Relaxed surfaces of HfTiN (Cmmm)

Miller indices refer to the conventional cell with roughly a = 7.0 Å, b = 7.5 Å, c = 3.1 Å. A slab's termination, or an adsorbate's site, needn't be the most stable one. Unless it was free, the lattice is the bulk crystal's, which may come from another functional.

A (100) slab (8 Hf, 8 N and 8 Ti atoms), relaxed in r2SCAN:
24
Lattice="3.1441 0 0 0 7.5219 0 0 0 28.2903" pbc="T T F"
Ti 1.572 0 7.642
N 1.572 3.761 8.829
N 0 0 8.881
Hf 0 2.238 8.899
Hf 0 5.284 8.899
Ti 1.572 0 10.29
Ti 1.572 3.761 11.02
N 1.572 0 12.393
Hf 0 1.569 12.385
N 0 3.761 12.404
Hf 0 5.953 12.385
Ti 1.572 3.761 13.783
Ti 1.572 0 14.507
N 0 0 15.886
Hf 0 2.192 15.905
N 1.572 3.761 15.897
Hf 0 5.33 15.905
Ti 1.572 0 17.27
Ti 1.572 3.761 18
Hf 0 1.523 19.392
N 0 3.761 19.409
Hf 0 5.998 19.392
N 1.572 0 19.461
Ti 1.572 3.761 20.648

A (310) slab (20 Hf, 20 N and 20 Ti atoms), relaxed in r2SCAN:
60
Lattice="3.1441 0 0 0 23.6279 0 0 0 26.1502" pbc="T T F"
Hf 0 2.087 8.301
N 0 0.021 8.356
N 1.572 3.527 8.375
Hf 0 13.68 8.406
Ti 1.572 7.702 8.54
N 1.572 15.15 8.512
Ti 1.572 19.363 8.491
Ti 1.572 22.582 8.68
Hf 0 5.061 8.88
Ti 1.572 11.064 8.899
Hf 0 16.696 8.933
N 0 18.808 9.636
N 0 7.141 9.665
Hf 0 20.858 10.512
Ti 1.572 3.102 10.622
Hf 0 9.192 10.578
Ti 1.572 14.835 10.735
N 1.572 22.49 10.692
Hf 0 0.458 10.926
N 1.572 10.737 10.93
Ti 1.572 6.601 11
Ti 1.572 18.316 10.987
Hf 0 12.265 11.214
N 0 2.515 11.892
N 0 14.319 12.051
Hf 0 4.608 12.705
Hf 0 16.412 12.77
Ti 1.572 22.162 12.817
Ti 1.572 10.341 13.014
Ti 1.572 1.95 13.136
N 1.572 6.145 13.075
N 1.572 17.959 13.075
Ti 1.572 13.756 13.334
Hf 0 7.682 13.445
Hf 0 19.507 13.38
N 0 21.599 14.099
N 0 9.776 14.258
Hf 0 0.025 14.936
Ti 1.572 5.689 15.15
N 1.572 1.553 15.22
Hf 0 11.833 15.224
Ti 1.572 17.602 15.163
Ti 1.572 21.084 15.415
Ti 1.572 9.189 15.528
N 1.572 13.428 15.458
Hf 0 3.099 15.572
Hf 0 15.061 15.638
N 0 5.149 16.485
N 0 17.11 16.514
Hf 0 19.223 17.217
Ti 1.572 1.226 17.251
Hf 0 7.23 17.27
Ti 1.572 13.336 17.471
Ti 1.572 4.588 17.61
N 1.572 20.768 17.638
Ti 1.572 16.555 17.659
Hf 0 22.239 17.744
N 1.572 8.763 17.775
Hf 0 10.204 17.849
N 0 12.269 17.794

A (021) slab (20 Hf, 20 N and 20 Ti atoms), relaxed in r2SCAN:
60
Lattice="6.0247 0 0 -2.1201 11.3993 0 0 0 27.061" pbc="T T F"
N 0.058 0.063 7.954
Hf 3.029 2.161 8.563
N 4.788 3.401 8.611
Hf -1.063 7.802 8.563
N 0.672 9.091 8.584
Ti 0.037 1.769 8.812
Ti 1.967 7.464 8.84
Hf 2.449 10.369 8.847
Ti -0.464 10.84 8.798
Hf 0.535 4.705 8.924
Ti 3.647 5.13 8.87
N 1.64 1.16 9.919
N 3.589 6.867 9.917
Hf 4.636 3.322 10.947
Hf 0.573 8.993 10.923
Ti 3.281 0.622 11.089
Ti 1.642 2.887 11.101
N 0.442 4.611 11.113
Ti -0.822 6.303 11.102
Ti 3.604 8.594 11.068
N 2.401 10.329 11.06
Hf 2.216 5.9 11.323
Hf 0.274 0.188 11.376
N 3.273 2.344 12.336
N -0.794 8.038 12.331
Hf 0.269 4.489 13.341
Hf 2.209 10.183 13.326
N 0.113 0.081 13.531
Ti 4.908 1.806 13.531
Ti 3.299 4.069 13.527
N 2.066 5.781 13.531
Ti 0.832 7.493 13.534
Ti -0.777 9.756 13.53
Hf 1.922 1.379 13.735
Hf 3.862 7.073 13.72
N 4.925 3.524 14.73
N 0.859 9.217 14.725
Hf 1.916 5.662 15.739
Hf 3.858 11.373 15.685
N 3.689 6.951 15.948
N 1.73 1.233 16.001
Ti 0.527 2.967 15.993
Ti 4.953 5.258 15.959
Ti 2.489 8.675 15.96
Ti 0.85 10.939 15.972
Hf 3.559 2.568 16.138
Hf -0.504 8.239 16.114
N 0.543 4.694 17.145
N 2.492 10.401 17.142
Hf 3.597 6.856 18.137
Hf 1.683 1.192 18.214
Ti 2.165 4.097 18.221
Ti 0.484 6.431 18.191
Ti 4.094 9.792 18.249
Ti 4.595 0.721 18.263
N -0.656 8.16 18.45
N 3.46 2.47 18.477
Hf 5.194 3.76 18.498
Hf 1.102 9.4 18.498
N 0.169 0.099 19.107

A (010) slab (16 Hf, 16 N and 16 Ti atoms), relaxed in r2SCAN with the first 22 atoms held:
48
Lattice="3.1441 0 0 0 14.0101 0 0 0 30.0437" pbc="T T F"
Hf 0 0 11.887
Hf 0 7.005 11.887
N 1.572 0 13.455
Ti 1.572 2.111 13.455
N 0 3.503 13.455
Ti 1.572 4.894 13.455
N 1.572 7.005 13.455
Ti 1.572 9.116 13.455
N 0 10.508 13.455
Ti 1.572 11.899 13.455
Hf 0 0 15.022
Hf 0 7.005 15.022
Hf 0 3.503 15.648
Hf 0 10.508 15.648
N 0 0 17.215
Ti 1.572 1.391 17.215
N 1.572 3.503 17.215
Ti 1.572 5.614 17.215
N 0 7.005 17.215
Ti 1.572 8.396 17.215
N 1.572 10.508 17.215
Ti 1.572 12.619 17.215
Hf 0 0 7.69
Hf 0 3.322 8.198
Hf 0 10.688 8.198
Ti 1.572 5.634 9.621
N 0 7.005 9.564
Ti 1.572 8.376 9.621
N 1.572 3.482 9.657
N 1.572 10.529 9.657
N 0 0 9.77
Ti 1.572 1.387 9.78
Ti 1.572 12.623 9.78
Hf 0 3.539 11.248
Hf 0 10.471 11.248
Hf 0 3.492 18.803
Hf 0 10.518 18.803
Hf 0 0 19.403
Hf 0 7.005 19.43
N 1.572 0 20.84
Ti 1.572 2.021 20.869
Ti 1.572 11.989 20.869
Ti 1.572 4.79 21.038
N 1.572 7.005 20.961
Ti 1.572 9.22 21.038
N 0 3.324 21.101
N 0 10.687 21.101
Hf 0 7.005 22.394

A (130) slab (20 Hf, 20 N and 20 Ti atoms), relaxed in r2SCAN:
60
Lattice="6.2882 0 0 0 11.1603 0 0 0 26.8032" pbc="T T F"
N 4.716 3.353 7.903
Ti 1.572 1.567 8.513
Ti 4.716 1.557 8.452
Hf 0.011 7.415 8.488
Hf 3.133 7.415 8.488
N 0.018 0.287 8.556
N 3.126 0.287 8.556
Hf 0.004 4.271 8.816
Hf 3.14 4.271 8.816
Ti 1.572 10.012 8.997
Ti 4.716 10.016 9
N 1.572 7.993 9.827
N 4.716 7.996 9.806
Ti 1.572 6.01 10.704
Ti 4.716 6.008 10.666
Hf 3.147 0.677 10.811
Hf 6.286 0.677 10.811
N 0.003 4.616 10.985
N 3.141 4.616 10.985
Ti 1.572 3.251 11.307
Hf 3.147 8.587 11.268
Hf 6.286 8.587 11.268
Ti 4.716 3.26 11.364
N 1.572 1.305 12.24
N 4.716 1.311 12.244
Hf 3.148 5.185 13.122
Hf 6.284 5.185 13.122
Ti 1.572 10.492 13.068
Ti 4.716 10.497 13.069
N 0 9.13 13.402
N 3.144 9.13 13.402
Hf 0.004 1.915 13.681
Hf 3.14 1.915 13.681
Ti 1.572 7.763 13.734
Ti 4.716 7.768 13.735
N 1.572 5.789 14.56
N 4.716 5.795 14.563
Ti 1.572 3.84 15.439
Ti 4.716 3.849 15.497
Hf 0.002 9.674 15.535
Hf 3.142 9.674 15.535
N 3.147 2.484 15.818
N 6.285 2.484 15.818
Hf 0.003 6.423 15.992
Hf 3.141 6.423 15.992
Ti 1.572 1.092 16.137
Ti 4.716 1.09 16.099
N 1.572 10.265 16.997
N 4.716 10.267 16.976
Ti 1.572 8.244 17.803
Ti 4.716 8.248 17.806
Hf 3.148 2.828 17.987
Hf 6.284 2.828 17.987
N 3.162 6.813 18.247
N 6.27 6.813 18.247
Ti 4.716 5.533 18.29
Hf 3.155 10.845 18.315
Hf 6.277 10.845 18.315
Ti 1.572 5.543 18.352
N 1.572 3.747 18.9

A (201) slab (10 Hf, 10 N and 10 Ti atoms), relaxed in r2SCAN with the first 12 atoms held:
30
Lattice="6.0247 0 0 1.3292 5.8763 0 0 0 25.769" pbc="T T F"
Ti 1.629 1.302 10.769
N 0 0 11.01
Hf 4.655 1.714 11.01
Hf 2.699 4.163 11.01
Ti 5.725 4.574 11.25
N 2.857 2.283 12.179
Ti 7.342 5.867 13.109
Hf 3.015 0.403 13.349
Hf 1.058 2.852 13.349
N 5.713 4.565 13.349
Ti 4.084 3.263 13.59
N 1.216 0.972 14.519
N 6.127 4.896 7.832
N 1.662 1.328 8.494
Ti 3.224 2.576 8.628
Hf 6.333 3.05 8.713
Hf 4.372 5.504 8.713
Ti 0.017 0.014 8.872
N 4.517 3.609 9.836
Ti 5.701 4.555 15.477
Hf 5.434 1.541 15.7
N 4.072 3.254 15.678
Hf 2.702 4.96 15.7
Ti 2.421 1.934 15.94
N 6.928 5.536 16.865
Ti 4.03 3.221 17.724
Hf 3.767 0.236 17.966
Hf 1.061 3.623 17.966
Ti 0.824 0.658 18.111
N 2.408 1.924 18.235
